Relaxed structures from a DFT study of these cases:
- bis(ethylcyclopentadienyl)ruthenium adsorbed on a full inhibitor layer of acetic acid (bound by AcOH → C2H3O2* + ½ H2; 6.8 per nm²) on bare Co(0001)
- the reaction Ru(EtCp)2 → C14H17Ru* + H* (by C-H scission; Ru(EtCp)2 = bis(ethylcyclopentadienyl)ruthenium) at a full inhibitor layer of acetic acid (bound by AcOH → C2H3O2* + ½ H2; 6.8 per nm²) on bare Co(0001)
- the reaction Ru(EtCp)2 → Ru(EtCp)* + EtCp* (Ru(EtCp)2 = bis(ethylcyclopentadienyl)ruthenium) at a full inhibitor layer of acetic acid (bound by AcOH → C2H3O2* + ½ H2; 6.8 per nm²) on bare Co(0001)
- the reaction [C2H3O2]* + Ru(EtCp)2 → EtCp* + [C2H3O2]Ru(EtCp)* (Ru(EtCp)2 = bis(ethylcyclopentadienyl)ruthenium) at a full inhibitor layer of acetic acid (bound by AcOH → C2H3O2* + ½ H2; 6.8 per nm²) on bare Co(0001)
- bis(ethylcyclopentadienyl)ruthenium adsorbed on a full inhibitor layer of acetic acid (bound by AcOH → C2H3O2* + ½ H2; 6.8 per nm²), less one molecule per cell, on bare Co(0001)
- the reaction Ru(EtCp)2 → C14H17Ru* + H* (by C-H scission; Ru(EtCp)2 = bis(ethylcyclopentadienyl)ruthenium) at a full inhibitor layer of acetic acid (bound by AcOH → C2H3O2* + ½ H2; 6.8 per nm²), less one molecule per cell, on bare Co(0001)
- the reaction Ru(EtCp)2 → Ru(EtCp)* + EtCp* (Ru(EtCp)2 = bis(ethylcyclopentadienyl)ruthenium) at a full inhibitor layer of acetic acid (bound by AcOH → C2H3O2* + ½ H2; 6.8 per nm²), less one molecule per cell, on bare Co(0001)

They can include metastable forms and reference structures, such as a clean host or a free molecule. Learned potentials proposed many of the starting structures, and made any amorphous part.

A slab (C32Co112H45O18Ru, net moment 202.2 μB), relaxed in r2SCAN+rVV10 with the first 56 atoms held:
208
Lattice="13.0347 0 0 -6.5174 11.2884 0 0 0 30" pbc="T T F"
Co 3.724 0.537 6
Co 10.242 0.537 6
Co -0.466 1.344 6
Co 6.052 1.344 6
Co 1.862 2.15 6
Co 8.38 2.15 6
Co 4.19 2.957 6
Co 10.707 2.957 6
Co 0 3.763 6
Co 6.517 3.763 6
Co 2.328 4.569 6
Co 8.845 4.569 6
Co -1.862 5.375 6
Co 4.655 5.375 6
Co 0.465 6.182 6
Co 6.983 6.182 6
Co -3.724 6.988 6
Co 2.793 6.988 6
Co -1.397 7.794 6
Co 5.121 7.794 6
Co 0.931 8.601 6
Co 7.448 8.601 6
Co -3.259 9.407 6
Co 3.259 9.407 6
Co -0.931 10.213 6
Co 5.586 10.213 6
Co -5.121 11.02 6
Co 1.397 11.02 6
Co 5.121 0.269 8.001
Co 11.638 0.269 8.001
Co 0.931 1.075 8.001
Co 7.448 1.075 8.001
Co 3.259 1.881 8.001
Co 9.776 1.881 8.001
Co -0.931 2.688 8.001
Co 5.586 2.688 8.001
Co 1.397 3.494 8.001
Co 7.914 3.494 8.001
Co 3.724 4.3 8.001
Co 10.242 4.3 8.001
Co -0.465 5.107 8.001
Co 6.052 5.107 8.001
Co 1.862 5.913 8.001
Co 8.38 5.913 8.001
Co -2.328 6.719 8.001
Co 4.19 6.719 8.001
Co 0 7.526 8.001
Co 6.517 7.526 8.001
Co -4.19 8.332 8.001
Co 2.328 8.332 8.001
Co -1.862 9.138 8.001
Co 4.655 9.138 8.001
Co 0.466 9.945 8.001
Co 6.983 9.945 8.001
Co -3.724 10.751 8.001
Co 2.793 10.751 8.001
Co -0.482 1.359 10.049
Co 1.894 2.161 10.019
Co 8.383 2.173 10.033
Co 10.73 2.988 10.05
Co 2.353 4.582 10.026
Co 0.469 6.184 10.029
Co 2.818 7.005 10.03
Co 0.94 8.625 10.031
Co 7.467 8.605 10.026
Co -5.091 11.016 10.031
Co 3.746 0.546 10.119
Co 10.259 0.534 10.052
Co 6.041 1.356 10.082
Co 4.206 2.969 10.084
Co -0.014 3.781 10.057
Co 6.535 3.764 10.084
Co 8.862 4.575 10.105
Co -1.855 5.393 10.094
Co 4.666 5.371 10.079
Co 7.003 6.177 10.07
Co -3.705 6.975 10.087
Co -1.408 7.812 10.075
Co 5.129 7.812 10.055
Co -3.237 9.428 10.068
Co 3.287 9.43 10.062
Co -0.919 10.232 10.092
Co 5.587 10.218 10.076
Co 1.407 11.016 10.068
Co 0.936 1.086 11.872
Co 7.47 1.082 11.918
Co 9.83 1.891 11.891
Co 1.403 3.505 11.878
Co 1.888 5.955 11.918
Co 0.022 7.534 11.904
Co 6.549 7.564 11.941
Co 2.355 8.325 11.927
Co 6.991 9.976 11.923
Co 5.569 2.725 12.042
Co 3.653 4.317 12.02
Co -0.389 5.138 12.037
Co 6.056 5.138 12.007
Co 8.38 5.895 12.049
Co 4.241 6.749 12.013
Co -4.176 8.314 11.981
Co 0.508 9.892 12.043
Co -3.736 10.76 12.041
Co 2.798 10.812 12.025
Co 5.17 0.284 12.088
Co 11.681 0.26 12.057
Co 3.212 1.89 12.051
Co -0.876 2.675 12.055
Co 7.93 3.461 12.06
Co 10.281 4.286 12.053
Co -2.289 6.718 12.073
Co 4.634 9.134 12.054
Co -1.874 9.158 12.051
O 7.596 8.225 13.643
O 5.189 6.023 13.738
O 2.455 11.266 13.946
O 5.344 0.476 14.045
O 2.689 1.81 13.982
O -0.373 2.728 13.967
O 5.532 2.701 13.999
O 8.169 3.201 14.009
O 10.218 4.096 14.006
O 3.529 4.564 14.03
O 0.023 4.931 13.955
O -2.111 6.839 14.036
O -1.97 9.07 14.001
O 4.672 9.187 14.044
O 0.806 9.76 14.004
O -4.184 10.888 13.969
O 5.47 11.28 13.998
O 8.152 6.107 14.08
C 2.351 0.725 14.54
C -0.15 3.828 14.546
C 4.458 5.256 14.48
C 7.809 7.237 14.459
C 5.412 1.605 14.605
C 9.213 3.611 14.589
C -2.002 7.963 14.599
C 5.069 10.246 14.605
C 1.589 10.57 14.565
H 1.784 6.287 15.096
H 1.212 7.905 15.469
H 2.929 7.554 15.576
C 1.933 7.139 15.761
H 0.783 0.887 15.911
C 4.81 5.229 15.932
C 7.611 7.549 15.906
C 1.87 0.788 15.96
C -0.05 3.839 16.043
H 5.82 4.82 16.012
C 5.343 1.654 16.107
C 9.286 3.482 16.085
H 6.561 7.809 16.053
C -1.864 7.983 16.098
C 5.09 10.287 16.109
C 1.516 10.717 16.053
H -4.832 8.43 16.163
H 8.296 0.445 16.345
H 9.859 2.581 16.325
H 0.998 3.977 16.32
H 4.82 6.244 16.332
H -0.797 7.939 16.331
H 4.561 2.354 16.399
H -0.614 4.688 16.429
H 0.523 10.454 16.409
H 5.139 0.669 16.52
H 2.275 1.656 16.476
H 6.289 2.031 16.499
H -0.419 2.907 16.466
H 8.291 3.393 16.515
H 9.814 4.337 16.506
H 4.112 4.61 16.489
H 7.882 6.703 16.533
H -2.351 7.116 16.542
H -2.26 8.914 16.503
H 4.528 9.457 16.532
H 2.233 10.036 16.517
H 6.125 10.23 16.45
H -4.401 11.157 16.49
H 4.678 11.235 16.456
C 1.752 6.723 17.224
H 0.741 6.334 17.373
H 2.433 5.902 17.466
C 1.982 7.841 18.187
H 4.2 7.805 18.494
H -0.067 8.68 18.501
C 3.249 8.277 18.697
C 0.991 8.733 18.711
C 3.04 9.423 19.525
C 1.639 9.706 19.534
H 3.803 9.976 20.053
H 1.158 10.513 20.065
H -1.002 5.853 20.23
H 1.492 4.844 20.341
Ru 1.967 7.718 20.363
H -1.338 8.333 20.576
C 1.615 5.677 21.019
H -2.771 7.393 21.031
C -0.902 6.314 21.217
C -1.727 7.593 21.277
H 3.824 5.714 21.396
C 0.554 6.508 21.505
C 2.847 6.137 21.575
H -1.308 5.589 21.933
H -1.705 8.035 22.275
C 2.558 7.257 22.412
C 1.147 7.484 22.371
H 0.622 8.264 22.899
H 3.276 7.832 22.976

A slab (C32Co112H45O18Ru, net moment 202.2 μB), relaxed in r2SCAN+rVV10 with the first 56 atoms held:
208
Lattice="13.0347 0 0 -6.5174 11.2884 0 0 0 30" pbc="T T F"
Co 3.724 0.537 6
Co 10.242 0.537 6
Co -0.466 1.344 6
Co 6.052 1.344 6
Co 1.862 2.15 6
Co 8.38 2.15 6
Co 4.19 2.957 6
Co 10.707 2.957 6
Co 0 3.763 6
Co 6.517 3.763 6
Co 2.328 4.569 6
Co 8.845 4.569 6
Co -1.862 5.375 6
Co 4.655 5.375 6
Co 0.465 6.182 6
Co 6.983 6.182 6
Co -3.724 6.988 6
Co 2.793 6.988 6
Co -1.397 7.794 6
Co 5.121 7.794 6
Co 0.931 8.601 6
Co 7.448 8.601 6
Co -3.259 9.407 6
Co 3.259 9.407 6
Co -0.931 10.213 6
Co 5.586 10.213 6
Co -5.121 11.02 6
Co 1.397 11.02 6
Co 5.121 0.269 8.001
Co 11.638 0.269 8.001
Co 0.931 1.075 8.001
Co 7.448 1.075 8.001
Co 3.259 1.881 8.001
Co 9.776 1.881 8.001
Co -0.931 2.688 8.001
Co 5.586 2.688 8.001
Co 1.397 3.494 8.001
Co 7.914 3.494 8.001
Co 3.724 4.3 8.001
Co 10.242 4.3 8.001
Co -0.465 5.107 8.001
Co 6.052 5.107 8.001
Co 1.862 5.913 8.001
Co 8.38 5.913 8.001
Co -2.328 6.719 8.001
Co 4.19 6.719 8.001
Co 0 7.526 8.001
Co 6.517 7.526 8.001
Co -4.19 8.332 8.001
Co 2.328 8.332 8.001
Co -1.862 9.138 8.001
Co 4.655 9.138 8.001
Co 0.466 9.945 8.001
Co 6.983 9.945 8.001
Co -3.724 10.751 8.001
Co 2.793 10.751 8.001
Co 1.894 2.166 10.045
Co 8.391 2.163 10.032
Co 2.345 4.57 10.028
Co 0.469 6.187 10.024
Co 2.816 7.016 10.043
Co 0.966 8.605 10.022
Co 7.466 8.598 10.034
Co -5.088 11.022 10.017
Co 1.429 11.034 10.029
Co 3.733 0.549 10.121
Co 10.253 0.54 10.076
Co -0.472 1.358 10.052
Co 6.036 1.358 10.07
Co 4.203 2.957 10.094
Co 10.72 2.973 10.068
Co -0.002 3.788 10.067
Co 6.522 3.766 10.073
Co 8.864 4.581 10.07
Co -1.856 5.386 10.075
Co 4.657 5.366 10.072
Co 6.981 6.178 10.077
Co -3.713 6.98 10.081
Co -1.407 7.804 10.066
Co 5.13 7.82 10.056
Co -3.246 9.415 10.08
Co 3.274 9.424 10.132
Co -0.942 10.229 10.056
Co 5.576 10.227 10.066
Co 0.942 1.05 11.881
Co 7.445 1.066 11.896
Co 1.886 5.924 11.891
Co 0.025 7.564 11.899
Co 0.489 9.949 11.879
Co 7.002 9.982 11.884
Co 9.787 1.908 11.984
Co -0.891 2.686 12.031
Co 1.375 3.464 11.96
Co 7.935 3.478 11.987
Co 3.641 4.283 12.022
Co 10.309 4.308 12.026
Co 6.024 5.129 12.037
Co -0.413 5.202 12.017
Co 8.355 5.845 12.016
Co 4.243 6.756 11.978
Co 6.572 7.566 11.974
Co -4.191 8.301 12.008
Co 5.178 0.279 12.07
Co 11.639 0.303 12.053
Co 3.24 1.856 12.082
Co 5.597 2.733 12.054
Co -2.341 6.74 12.051
Co 2.347 8.303 12.067
Co -1.817 9.147 12.05
Co 4.702 9.158 12.077
Co -3.711 10.716 12.057
Co 2.769 10.764 12.073
O 8.74 2.526 13.718
O 0.285 2.986 13.715
O 5.173 5.996 13.744
O 7.676 8.046 13.733
O 11.887 0.184 14.02
O 5.658 0.435 13.997
O 2.963 1.7 14.043
O 5.765 2.673 14.031
O 10.328 4.062 14.032
O 3.475 4.571 14.021
O -0.077 5.169 14.014
O 8.107 5.873 14.027
O -2.345 6.919 14.019
O 2.051 8.432 14.022
O -1.288 8.886 13.97
O 2.342 10.658 14.02
O -3.944 10.782 14.027
O 4.951 9.268 14.057
C 9.453 3.297 14.472
C 0.168 4.034 14.463
C 4.265 5.425 14.465
C 7.863 7.007 14.478
C 2.682 0.609 14.61
C 5.769 1.548 14.593
C -1.726 7.861 14.574
C 2.044 9.564 14.584
C 5.231 10.365 14.614
C 9.171 3.246 15.938
C 0.38 3.818 15.926
C 4.179 5.885 15.885
H 4.127 6.976 15.877
C 7.755 7.233 15.952
C -1.45 7.736 16.047
C 1.59 9.628 16.012
H 0.574 10.03 16.004
C 2.405 0.645 16.089
C 5.959 1.499 16.085
H 1.433 3.563 16.074
H 8.154 3.613 16.096
C 5.461 10.351 16.101
H 1.33 0.799 16.221
H -0.436 7.341 16.153
H 6.726 7.519 16.18
H -4.636 8.07 16.23
H 7.013 1.287 16.282
H 9.205 2.213 16.285
H -0.215 2.964 16.253
H 6.445 9.913 16.289
H 3.31 5.462 16.383
H 5.089 5.598 16.416
H 11.965 0.076 16.497
H 5.368 0.691 16.515
H 5.701 2.453 16.542
H 9.878 3.863 16.489
H 0.123 4.708 16.495
H 8.028 6.338 16.506
H -2.142 7.032 16.504
H 1.575 8.634 16.453
H -1.492 8.708 16.538
H 2.929 1.473 16.562
H 4.716 9.74 16.61
H 2.22 10.293 16.6
H -3.843 10.985 16.553
H 9.971 0.576 17.599
H 3.452 8.172 17.731
H 1.527 5.891 18.357
H -1.341 3.061 18.493
H 0.733 8.27 18.529
H 7.53 0.135 18.685
C 9.729 0.581 18.652
H 12.525 0.68 18.683
C 3.546 8.254 18.803
H -0.137 5.968 18.95
H 5.725 8.696 19.094
C 8.44 0.349 19.226
H 0.276 2.988 19.202
C 0.899 6.222 19.187
C -0.77 2.716 19.358
C 1.06 7.726 19.419
C 12.103 1.205 19.544
C 4.75 8.526 19.525
C 10.668 0.818 19.708
C 2.473 8.097 19.741
Ru 3.305 10.106 19.915
H 1.194 5.656 20.072
H -1.137 3.258 20.232
H 0.411 8.05 20.237
H -0.365 0.875 20.42
C 8.575 0.443 20.646
C 9.943 0.734 20.94
C 4.43 8.536 20.918
C 3.032 8.268 21.049
H 7.783 0.311 21.367
H 5.121 8.718 21.727
H 10.367 0.861 21.925
H 2.479 8.214 21.976

A slab (C18Co112H27O18, net moment 202.3 μB), relaxed in r2SCAN+rVV10 with the first 56 atoms held:
175
Lattice="13.0347 0 0 -6.5174 11.2884 0 0 0 25" pbc="T T F"
Co 3.724 0.537 6
Co 10.242 0.537 6
Co -0.466 1.344 6
Co 6.052 1.344 6
Co 1.862 2.15 6
Co 8.38 2.15 6
Co 4.19 2.957 6
Co 10.707 2.957 6
Co 0 3.763 6
Co 6.517 3.763 6
Co 2.328 4.569 6
Co 8.845 4.569 6
Co -1.862 5.375 6
Co 4.655 5.375 6
Co 0.465 6.182 6
Co 6.983 6.182 6
Co -3.724 6.988 6
Co 2.793 6.988 6
Co -1.397 7.794 6
Co 5.121 7.794 6
Co 0.931 8.601 6
Co 7.448 8.601 6
Co -3.259 9.407 6
Co 3.259 9.407 6
Co -0.931 10.213 6
Co 5.586 10.213 6
Co -5.121 11.02 6
Co 1.397 11.02 6
Co 5.121 0.269 8.001
Co 11.638 0.269 8.001
Co 0.931 1.075 8.001
Co 7.448 1.075 8.001
Co 3.259 1.881 8.001
Co 9.776 1.881 8.001
Co -0.931 2.688 8.001
Co 5.586 2.688 8.001
Co 1.397 3.494 8.001
Co 7.914 3.494 8.001
Co 3.724 4.3 8.001
Co 10.242 4.3 8.001
Co -0.465 5.107 8.001
Co 6.052 5.107 8.001
Co 1.862 5.913 8.001
Co 8.38 5.913 8.001
Co -2.328 6.719 8.001
Co 4.19 6.719 8.001
Co 0 7.526 8.001
Co 6.517 7.526 8.001
Co -4.19 8.332 8.001
Co 2.328 8.332 8.001
Co -1.862 9.138 8.001
Co 4.655 9.138 8.001
Co 0.466 9.945 8.001
Co 6.983 9.945 8.001
Co -3.724 10.751 8.001
Co 2.793 10.751 8.001
Co 1.896 2.171 10.046
Co 8.394 2.163 10.029
Co 2.348 4.576 10.03
Co 0.469 6.196 10.034
Co 2.821 7.019 10.046
Co 0.962 8.593 10.049
Co 7.465 8.599 10.036
Co -0.932 10.236 10.044
Co -5.085 11.026 10.018
Co 1.433 11.029 10.026
Co 3.735 0.548 10.119
Co 10.257 0.538 10.075
Co -0.471 1.362 10.056
Co 6.037 1.36 10.074
Co 4.206 2.96 10.102
Co 10.724 2.977 10.071
Co 0.001 3.792 10.067
Co 6.523 3.763 10.076
Co 8.866 4.58 10.071
Co -1.855 5.385 10.075
Co 4.658 5.366 10.074
Co 6.983 6.178 10.074
Co -3.714 6.983 10.071
Co -1.395 7.791 10.069
Co 5.13 7.82 10.061
Co -3.252 9.415 10.065
Co 3.275 9.422 10.128
Co 5.578 10.23 10.063
Co 0.948 1.054 11.882
Co 7.455 1.07 11.893
Co 1.87 5.941 11.894
Co 0.501 9.967 11.882
Co 7.008 9.984 11.885
Co 9.796 1.902 11.974
Co -0.886 2.689 12.035
Co 1.376 3.476 11.958
Co 7.94 3.478 11.992
Co 3.637 4.285 12.027
Co 10.304 4.302 12.033
Co 6.032 5.121 12.029
Co -0.422 5.206 12.01
Co 8.354 5.846 12.011
Co -2.367 6.723 12.029
Co 4.248 6.748 11.99
Co 0.005 7.596 11.988
Co 6.577 7.558 11.975
Co -4.188 8.303 11.999
Co -1.828 9.159 11.988
Co 5.174 0.267 12.059
Co 11.651 0.307 12.06
Co 3.239 1.855 12.08
Co 5.598 2.717 12.067
Co 2.363 8.304 12.081
Co 4.715 9.159 12.063
Co -3.706 10.709 12.061
Co 2.778 10.763 12.07
O 8.727 2.511 13.708
O 0.274 3.002 13.727
O 5.169 5.997 13.743
O 7.686 8.05 13.725
O -0.784 8.516 13.723
O 11.932 0.176 14.031
O 5.593 0.352 14.007
O 2.943 1.695 14.035
O 5.77 2.588 14.043
O 10.319 4.04 14.044
O 3.509 4.533 14.036
O -0.096 5.185 14.012
O 8.122 5.879 14.028
O -2.346 6.957 14.035
O 5.006 9.258 14.034
O 2.411 10.666 14.023
O -3.917 10.768 14.04
O 2.201 8.431 14.056
C 9.476 3.234 14.475
C 0.173 4.056 14.466
C 4.327 5.356 14.485
C 7.897 7.018 14.474
C -1.505 7.759 14.479
C 2.688 0.603 14.612
C 5.749 1.46 14.602
C 2.219 9.561 14.614
C 5.285 10.347 14.608
C 9.289 3.055 15.947
C 0.44 3.863 15.923
C 4.37 5.674 15.946
C 7.85 7.264 15.948
H 1.484 3.56 16.026
C -1.287 7.881 15.953
C 2.418 0.657 16.092
C 5.969 1.403 16.089
H 4.239 6.751 16.066
C 1.952 9.627 16.093
C 5.531 10.301 16.093
H 1.353 0.864 16.226
H 9.403 1.998 16.196
H 8.268 3.348 16.199
H -0.245 7.634 16.164
H 6.836 7.568 16.217
H -4.519 8.095 16.186
H 0.897 9.878 16.226
H 6.593 10.094 16.246
H 7.026 1.182 16.26
H -0.18 3.047 16.298
H 5.356 5.413 16.334
H -1.45 8.917 16.256
H 5.384 0.598 16.531
H 10 3.662 16.503
H 0.252 4.778 16.479
H 3.597 5.132 16.486
H 8.137 6.372 16.501
H -1.949 7.211 16.497
H 2.98 1.465 16.557
H 5.727 2.356 16.556
H 2.148 8.668 16.57
H 4.958 9.499 16.555
H 2.544 10.416 16.554
H -3.871 10.991 16.564
H 5.297 11.259 16.555

A slab (C32Co112H45O18Ru, net moment 202.7 μB), relaxed in r2SCAN+rVV10 with the first 56 atoms held:
208
Lattice="13.0347 0 0 -6.5174 11.2884 0 0 0 30" pbc="T T F"
Co 3.724 0.537 6
Co 10.242 0.537 6
Co -0.466 1.344 6
Co 6.052 1.344 6
Co 1.862 2.15 6
Co 8.38 2.15 6
Co 4.19 2.957 6
Co 10.707 2.957 6
Co 0 3.763 6
Co 6.517 3.763 6
Co 2.328 4.569 6
Co 8.845 4.569 6
Co -1.862 5.375 6
Co 4.655 5.375 6
Co 0.465 6.182 6
Co 6.983 6.182 6
Co -3.724 6.988 6
Co 2.793 6.988 6
Co -1.397 7.794 6
Co 5.121 7.794 6
Co 0.931 8.601 6
Co 7.448 8.601 6
Co -3.259 9.407 6
Co 3.259 9.407 6
Co -0.931 10.213 6
Co 5.586 10.213 6
Co -5.121 11.02 6
Co 1.397 11.02 6
Co 5.121 0.269 8.001
Co 11.638 0.269 8.001
Co 0.931 1.075 8.001
Co 7.448 1.075 8.001
Co 3.259 1.881 8.001
Co 9.776 1.881 8.001
Co -0.931 2.688 8.001
Co 5.586 2.688 8.001
Co 1.397 3.494 8.001
Co 7.914 3.494 8.001
Co 3.724 4.3 8.001
Co 10.242 4.3 8.001
Co -0.465 5.107 8.001
Co 6.052 5.107 8.001
Co 1.862 5.913 8.001
Co 8.38 5.913 8.001
Co -2.328 6.719 8.001
Co 4.19 6.719 8.001
Co 0 7.526 8.001
Co 6.517 7.526 8.001
Co -4.19 8.332 8.001
Co 2.328 8.332 8.001
Co -1.862 9.138 8.001
Co 4.655 9.138 8.001
Co 0.466 9.945 8.001
Co 6.983 9.945 8.001
Co -3.724 10.751 8.001
Co 2.793 10.751 8.001
Co 10.255 0.518 10.018
Co -0.459 1.357 10.05
Co 1.897 2.149 10.038
Co 8.373 2.179 10.022
Co 10.733 2.986 10.022
Co 2.356 4.575 10.024
Co 0.464 6.174 10.009
Co -1.411 7.807 10.049
Co 5.129 7.811 10.029
Co -3.236 9.391 10.045
Co -5.124 11.017 10.038
Co 1.404 11.025 10.041
Co 3.756 0.551 10.069
Co 6.04 1.362 10.078
Co 4.202 2.979 10.097
Co 0.002 3.791 10.054
Co 6.526 3.776 10.095
Co 8.858 4.574 10.102
Co -1.86 5.393 10.076
Co 4.665 5.391 10.092
Co 7.004 6.164 10.052
Co -3.722 6.99 10.098
Co 2.798 7.021 10.061
Co 0.963 8.607 10.072
Co 7.476 8.631 10.079
Co 3.253 9.398 10.128
Co -0.91 10.221 10.069
Co 5.601 10.229 10.099
Co 0.967 1.076 11.948
Co 7.479 1.074 11.899
Co 9.813 1.916 11.852
Co 1.411 3.465 11.912
Co 1.868 5.914 11.912
Co -0.026 7.532 11.895
Co 6.51 7.509 11.881
Co -3.691 10.729 11.902
Co 11.623 0.347 11.986
Co 3.275 1.876 12.036
Co -0.862 2.695 12.012
Co 5.603 2.702 12.05
Co 3.675 4.339 12.033
Co 10.296 4.287 12.03
Co -0.416 5.15 12.015
Co 8.386 5.894 12.049
Co -2.305 6.717 12.047
Co 4.167 6.799 11.99
Co -1.87 9.159 12.014
Co 4.669 9.159 12.026
Co 0.526 9.902 12
Co 2.807 10.797 11.997
Co 5.188 0.255 12.063
Co 7.946 3.459 12.066
Co 6.022 5.147 12.052
Co -4.23 8.31 12.059
Co 6.944 9.905 12.138
Co 2.372 8.292 12.425
H 1.24 7.145 12.912
O -4.907 11.222 13.541
O 0.309 2.845 13.677
O 5.737 9.551 13.841
O 2.473 11.26 13.923
O 5.476 0.361 14.026
O 11.736 0.429 13.979
O 5.635 2.581 14.003
O 8.274 3.114 14.001
O 10.384 3.863 13.953
O 3.664 4.472 13.994
O -0.043 5.022 14.004
O 5.723 5.353 13.982
O 8.336 5.988 14.006
O -2.009 6.872 13.99
O -4.659 8.223 14.021
O -1.892 9.104 13.97
O 0.937 9.646 13.979
O 2.953 1.611 14.115
H 4.278 7.334 14.304
C 3.285 7.799 14.255
C 2.367 0.557 14.401
C 0.287 3.902 14.425
C 1.632 10.544 14.538
C 5.505 10.627 14.511
C 5.537 1.482 14.601
C 9.368 3.409 14.554
C 4.724 4.85 14.57
C 8.211 7.096 14.58
C -1.917 7.993 14.56
H 3.465 8.834 14.559
H 1.286 7.326 15.009
H 2.438 6.033 15.173
C 2.329 7.115 15.258
H -2.951 10.771 15.712
C -3.964 11.182 15.725
H 1.753 3.3 15.791
C 0.741 3.713 15.833
H -4.667 10.364 15.849
C 9.514 3.159 16.028
H 6.716 6.815 16.024
C 7.778 7.069 16.02
C 5.567 10.555 16.004
C 1.511 10.768 16.011
C 5.468 1.518 16.104
C 4.79 4.759 16.059
C -1.856 8.012 16.062
H 8.051 0.548 16.215
H 9.998 2.186 16.154
H 0.095 2.986 16.33
H 6.16 9.705 16.333
H 12.478 0.201 16.403
H 4.514 1.965 16.383
H 4.081 4.023 16.425
H 5.805 4.507 16.364
H 0.745 4.659 16.371
H -1.532 7.045 16.444
H -1.19 8.81 16.386
H 0.608 10.312 16.404
H 4.551 10.427 16.386
H 5.53 0.52 16.527
H 2.479 0.621 16.534
H 6.261 2.151 16.5
H 8.542 3.137 16.518
H 10.155 3.92 16.473
H 4.516 5.715 16.508
H 7.921 8.031 16.508
H -2.853 8.231 16.45
H 2.367 10.311 16.511
H 8.306 6.281 16.559
C 2.532 7.597 16.679
H 4.743 7.852 16.89
C 3.758 7.983 17.311
H 0.432 7.845 17.375
C 1.482 7.986 17.573
H 2.4 3.799 17.933
H -0.136 4.521 18.487
C 3.464 8.651 18.542
Ru 2.738 6.619 18.706
C 2.043 8.655 18.704
C 2.591 4.438 18.781
H 4.828 4.561 18.844
H 4.186 9.077 19.223
C 3.874 4.835 19.266
H -0.514 6.835 19.417
C 0.108 4.768 19.524
H 1.497 9.089 19.528
C 1.583 5.008 19.626
H -1.812 5.713 19.863
C -0.751 5.937 19.989
H -0.142 3.877 20.114
C 3.67 5.652 20.418
C 2.263 5.758 20.639
H 4.443 6.113 21.014
H -0.585 6.16 21.045
H 1.794 6.32 21.432
